Relaxed structures: P63/mmc WS2(0001) on Pbcm TlF(001)

4 cells of WS2(0001) on 1 of TlF(001), with [1-100] along [010]; the film is strained by −2.4% and −4.6% in the plane and +2.4% along its normal. The learned potential PET-MAD placed the film on the substrate, for up to three pairs of terminations. DFT then relaxed up to 6 Å on each side of the interface, with the rest of the substrate held and the rest of the film rigid, and the same atoms of each slab alone.

The interface (16 F, 32 S, 16 Tl and 16 W atoms), relaxed in r2SCAN+rVV10:
80
Lattice="5.3555 0 0 0 6.0459 0 0 0 56" pbc="T T F"
Tl 5.35 1.529 6.561
Tl 2.669 4.522 6.573
F 2.926 2.143 6.685
F 0.242 3.913 6.686
Tl 2.598 1.449 9.133
F 5.071 2.135 9.072
F 2.39 3.912 9.078
Tl 5.27 4.594 9.139
Tl 0.07 1.437 11.691
F 3.015 2.188 11.691
F 0.337 3.858 11.691
Tl 2.748 4.609 11.691
Tl 2.608 1.437 14.213
F 5.018 2.188 14.213
F 2.341 3.858 14.213
Tl 5.286 4.609 14.213
Tl 0.07 1.437 16.734
F 3.015 2.188 16.734
F 0.337 3.858 16.734
Tl 2.748 4.609 16.734
Tl 2.608 1.437 19.256
F 5.018 2.188 19.256
F 2.341 3.858 19.256
Tl 5.286 4.609 19.256
Tl 0.078 1.414 21.795
F 3.006 2.15 21.802
F 0.322 3.851 21.812
Tl 2.749 4.582 21.813
F 5.053 2.119 24.243
F 2.359 3.804 24.244
Tl 2.643 1.427 24.275
Tl 5.301 4.502 24.299
S 4.059 0.431 27.37
S 1.375 1.947 27.374
S 4.055 3.451 27.37
S 1.383 4.967 27.372
W 2.279 0.433 28.975
W 4.955 1.942 28.976
W 2.278 3.455 28.976
W 4.956 4.965 28.974
S 4.056 0.429 30.578
S 1.378 1.943 30.579
S 4.056 3.454 30.579
S 1.378 4.967 30.578
S 0.448 0.415 33.845
S 3.126 1.926 33.845
S 0.448 3.438 33.845
S 3.126 4.949 33.845
W 2.228 0.415 35.444
W 4.906 1.927 35.444
W 2.228 3.438 35.444
W 4.906 4.95 35.444
S 0.449 0.415 37.045
S 3.126 1.927 37.045
S 0.449 3.438 37.045
S 3.126 4.95 37.045
S 2.233 0.415 40.201
S 4.911 1.927 40.201
S 2.233 3.438 40.201
S 4.911 4.949 40.201
W 0.454 0.415 41.8
W 3.132 1.926 41.8
W 0.454 3.438 41.8
W 3.132 4.949 41.8
S 2.232 0.415 43.399
S 4.91 1.926 43.399
S 2.232 3.438 43.399
S 4.91 4.949 43.399
S 0.473 0.405 46.466
S 3.151 1.917 46.466
S 0.473 3.428 46.466
S 3.151 4.94 46.466
W 2.252 0.405 48.067
W 4.93 1.917 48.067
W 2.252 3.428 48.067
W 4.93 4.939 48.067
S 0.47 0.405 49.668
S 3.148 1.917 49.668
S 0.47 3.428 49.668
S 3.148 4.94 49.668

The slab of Pbcm TlF(001) alone (16 F and 16 Tl atoms), relaxed in r2SCAN+rVV10:
32
Lattice="5.3555 0 0 0 6.0459 0 0 0 32" pbc="T T F"
Tl 5.35 1.529 7.087
Tl 2.669 4.522 7.099
F 2.926 2.143 7.211
F 0.242 3.913 7.212
F 5.071 2.135 9.598
F 2.39 3.912 9.604
Tl 2.598 1.449 9.659
Tl 5.27 4.594 9.665
Tl 0.07 1.437 12.217
F 3.015 2.188 12.217
F 0.337 3.858 12.217
Tl 2.748 4.609 12.217
Tl 2.608 1.437 14.739
F 5.018 2.188 14.739
F 2.341 3.858 14.739
Tl 5.286 4.609 14.739
Tl 0.07 1.437 17.261
F 3.015 2.188 17.261
F 0.337 3.858 17.261
Tl 2.748 4.609 17.261
Tl 2.608 1.437 19.782
F 5.018 2.188 19.782
F 2.341 3.858 19.782
Tl 5.286 4.609 19.782
Tl 0.084 1.45 22.342
Tl 2.758 4.598 22.334
F 2.967 2.138 22.407
F 0.281 3.922 22.399
F 5.111 2.153 24.784
F 2.439 3.922 24.786
Tl 2.685 1.54 24.913
Tl 0.007 4.532 24.903

The strained slab of P63/mmc WS2(0001) alone (32 S and 16 W atoms), relaxed in r2SCAN+rVV10:
48
Lattice="5.3555 0 0 0 6.0459 0 0 0 35.84" pbc="T T F"
S 4.055 0.372 6.747
S 1.377 1.884 6.747
S 4.055 3.395 6.747
S 1.377 4.907 6.747
W 2.276 0.372 8.349
W 4.954 1.884 8.349
W 2.276 3.395 8.349
W 4.954 4.907 8.35
S 4.054 0.372 9.951
S 1.377 1.884 9.95
S 4.055 3.395 9.951
S 1.377 4.907 9.95
S 0.452 0.373 13.117
S 3.13 1.884 13.117
S 0.452 3.396 13.117
S 3.13 4.907 13.117
W 2.231 0.373 14.716
W 4.909 1.885 14.716
W 2.231 3.396 14.716
W 4.909 4.908 14.716
S 0.452 0.374 16.317
S 3.13 1.885 16.317
S 0.452 3.397 16.317
S 3.13 4.908 16.317
S 2.236 0.373 19.473
S 4.914 1.885 19.473
S 2.236 3.396 19.473
S 4.914 4.908 19.473
W 0.457 0.373 21.072
W 3.135 1.884 21.072
W 0.457 3.396 21.072
W 3.135 4.907 21.072
S 2.236 0.373 22.671
S 4.914 1.884 22.671
S 2.236 3.396 22.671
S 4.914 4.907 22.671
S 0.476 0.364 25.738
S 3.154 1.875 25.738
S 0.476 3.387 25.738
S 3.154 4.898 25.738
W 2.256 0.363 27.339
W 4.934 1.875 27.339
W 2.256 3.386 27.339
W 4.934 4.898 27.339
S 0.473 0.364 28.94
S 3.151 1.875 28.94
S 0.473 3.387 28.94
S 3.151 4.898 28.94
